Relaxed structures: P42/n Nb3Si(110) on Pm-3m ScAl3(110)

2 cells of Nb3Si(110) on 6 of ScAl3(110), with [001] along [1-12]; the film is strained by −2.1% and −3.8% in the plane and +2.4% along its normal. The learned potential PET-MAD placed the film on the substrate, for up to three pairs of terminations. DFT then relaxed up to 6 Å on each side of the interface, with the rest of the substrate held and the rest of the film rigid, and the same atoms of each slab alone.

The interface (Al72Nb96Sc24Si32), relaxed in r2SCAN+rVV10:
224
Lattice="8.1589 5.7692 0 -8.1589 11.5384 0 0 0 38.4" pbc="T T F"
Al -2.041 4.391 6.754
Al 2.039 4.391 6.754
Al 6.118 4.391 6.754
Al -2.04 7.144 6.755
Al 2.04 7.144 6.755
Al 6.119 7.144 6.755
Al -6.12 10.16 6.754
Al -2.041 10.16 6.754
Al 2.039 10.16 6.754
Al -6.119 12.914 6.755
Al -2.039 12.914 6.755
Al 2.04 12.914 6.755
Al -0.005 5.769 7.947
Al 4.075 5.769 7.947
Al 8.154 5.769 7.947
Al -4.084 11.538 7.947
Al -0.005 11.538 7.947
Al 4.075 11.538 7.947
Sc -0.002 2.884 8.178
Sc 4.078 2.884 8.178
Sc -4.081 8.653 8.178
Sc -0.002 8.653 8.178
Sc 4.078 8.653 8.178
Sc -0.002 14.423 8.178
Al -2.04 4.341 9.567
Al 2.04 4.341 9.567
Al 6.119 4.341 9.567
Al -2.041 7.198 9.567
Al 2.039 7.198 9.567
Al 6.118 7.198 9.567
Al -6.119 10.11 9.567
Al -2.04 10.11 9.567
Al 2.04 10.11 9.567
Al -6.12 12.967 9.567
Al -2.041 12.967 9.567
Al 2.039 12.967 9.567
Al -0.001 2.884 11.032
Al 4.078 2.884 11.032
Sc -0.002 5.77 11.019
Sc 4.077 5.77 11.019
Sc 8.157 5.77 11.019
Al -4.081 8.653 11.032
Al -0.001 8.653 11.032
Al 4.078 8.653 11.032
Sc -4.081 11.539 11.019
Sc -0.002 11.539 11.019
Sc 4.078 11.539 11.019
Al -0.001 14.423 11.032
Al -2 7.21 12.446
Al 2.027 13.016 12.367
Al 2.021 1.449 12.499
Al -2.032 4.294 12.479
Al 2.02 4.328 12.517
Al 6.093 4.322 12.521
Al 2.038 7.209 12.499
Al 6.091 7.197 12.526
Al -6.146 10.111 12.503
Al -2 10.132 12.483
Al 2.039 10.139 12.502
Al -2.047 12.972 12.526
Al -3.977 5.749 13.833
Sc -4.022 8.694 13.767
Sc 4.039 2.875 13.94
Al 0.004 5.756 13.94
Sc 0.055 8.678 13.878
Sc 4.02 8.666 13.937
Al -0.011 17.289 13.939
Sc -0.03 2.852 13.97
Al 4.002 5.784 14.023
Al 0 11.544 13.969
Al -4.123 11.55 13.988
Sc -0.043 14.408 13.973
Al 2.18 12.893 14.945
Al -1.965 7.296 15.28
Al -1.91 10.141 15.409
Al -2.09 4.209 15.483
Al 6.002 4.351 15.454
Al 2.02 1.481 15.558
Al 1.951 4.281 15.56
Al 1.97 7.298 15.606
Al 6.006 7.25 15.556
Al -6.185 9.867 15.621
Al -2.021 12.841 15.586
Al 1.907 10.249 15.659
Al -3.887 8.605 16.449
Sc -3.97 5.85 16.64
Sc 8.115 5.77 16.714
Sc -0.196 5.79 16.782
Al 0.007 8.756 16.843
Al -4.065 14.379 16.819
Al 3.9 8.707 16.934
Sc -4.138 11.376 16.899
Sc 3.976 5.778 17.005
Al -0.555 14.47 17.018
Al -0.1 2.876 17.105
Sc 1.755 13.031 17.558
Nb -0.542 11.566 18.422
Nb 2.233 1.741 18.635
Nb 1.803 4.489 18.567
Nb 5.935 7.361 18.577
Nb -1.984 7.483 18.634
Nb 2.104 10.255 18.643
Nb -2.466 4.337 18.684
Nb 1.561 7.275 18.75
Nb 6.386 4.584 18.819
Nb -6.742 10.022 18.842
Nb -2.729 13.013 18.913
Nb -4.353 8.782 18.967
Si 4.061 3.594 19.192
Si -4.208 6.234 19.241
Si 0.027 0.589 19.285
Si -0.117 9.169 19.291
Si -0.354 5.698 19.505
Si 3.768 8.51 19.493
Si -0.423 14.014 19.473
Si -4.633 11.301 19.556
Nb -0.166 3.091 20.033
Nb 3.946 5.971 20.127
Nb -2.322 10.239 20.118
Nb 1.744 12.93 20.309
Nb -2.552 15.077 21.344
Nb 2.677 3.431 21.442
Nb -0.633 7.77 21.359
Nb 0.446 10.491 21.443
Nb 3.483 10.614 21.359
Nb -6.614 12.211 21.359
Nb 6.779 6.316 21.47
Nb -3.621 7.58 21.494
Nb -1.815 5.294 21.605
Nb 1.215 5.525 21.579
Nb 2.269 8.175 21.605
Nb 5.325 8.409 21.583
Nb -5.08 9.754 21.647
Nb -1.04 12.584 21.576
Nb 0.197 15.383 21.609
Nb -3.885 12.515 21.678
Nb -0.016 2.988 22.816
Nb 4.06 5.867 22.82
Nb -2.288 10.024 22.846
Nb 1.805 12.908 22.857
Si 2.242 1.906 23.493
Si 6.327 4.777 23.483
Si -2.02 7.529 23.498
Si 2.05 10.4 23.474
Si -2.192 3.869 23.859
Si 1.888 6.753 23.859
Si -6.475 9.502 23.856
Si -2.395 12.386 23.856
Nb -3.857 5.844 24.057
Nb 0.223 8.729 24.057
Nb -7.791 11.719 24.059
Nb -3.712 14.604 24.059
Nb -0.463 5.698 24.265
Nb 3.616 8.583 24.265
Nb -4.694 11.36 24.267
Nb -0.614 14.245 24.267
Nb 1.998 4.308 24.498
Nb 6.078 7.192 24.498
Nb -4.208 8.572 24.497
Nb -0.129 11.457 24.497
Nb -0.299 3.042 25.92
Nb 3.78 5.926 25.92
Nb -2.249 10.316 25.916
Nb 1.83 13.2 25.916
Nb 2.16 1.649 26.143
Nb 6.24 4.533 26.143
Nb -1.764 7.525 26.138
Nb 2.315 10.41 26.138
Nb -2.746 4.284 26.352
Nb 1.333 7.169 26.352
Nb -6.68 10.154 26.353
Nb -2.601 13.038 26.353
Si -0.186 0.591 26.553
Si 3.893 3.476 26.553
Si -4.063 6.498 26.555
Si 0.017 9.383 26.555
Si -0.551 5.455 26.929
Si 3.529 8.34 26.929
Si -4.435 11.356 26.928
Si -0.356 14.241 26.928
Nb 1.717 4.378 27.555
Nb 5.797 7.262 27.555
Nb -4.182 8.857 27.551
Nb -0.102 11.741 27.551
Nb -2.577 6.42 28.716
Nb 1.503 9.304 28.716
Nb -4.676 13.586 28.715
Nb -0.597 16.471 28.715
Nb 0.492 1.835 28.802
Nb 4.571 4.719 28.802
Nb -1.381 9.167 28.802
Nb 2.699 12.051 28.802
Nb -1.046 3.912 29.008
Nb 3.033 6.797 29.008
Nb -2.821 11.309 29.006
Nb 1.258 14.193 29.006
Nb 0.171 6.668 29.083
Nb 4.25 9.552 29.083
Nb -5.827 11.078 29.082
Nb -1.747 13.963 29.082
Nb 1.84 4.265 30.27
Nb 5.92 7.149 30.27
Nb -4.115 8.712 30.27
Nb -0.035 11.597 30.27
Si 2.099 1.727 30.873
Si 6.179 4.611 30.873
Si -1.812 7.618 30.873
Si 2.268 10.502 30.873
Nb -3.699 5.943 31.283
Nb 0.381 8.827 31.283
Nb -7.93 11.601 31.282
Nb -3.85 14.486 31.282
Si -2.413 3.718 31.444
Si 1.666 6.603 31.444
Si -6.265 9.647 31.439
Si -2.186 12.531 31.439
Nb -0.59 5.485 31.47
Nb 3.49 8.37 31.47
Nb -4.458 11.398 31.472
Nb -0.378 14.283 31.472
Nb -0.09 2.729 31.715
Nb 3.99 5.613 31.715
Nb -2.029 10.011 31.719
Nb 2.051 12.895 31.719
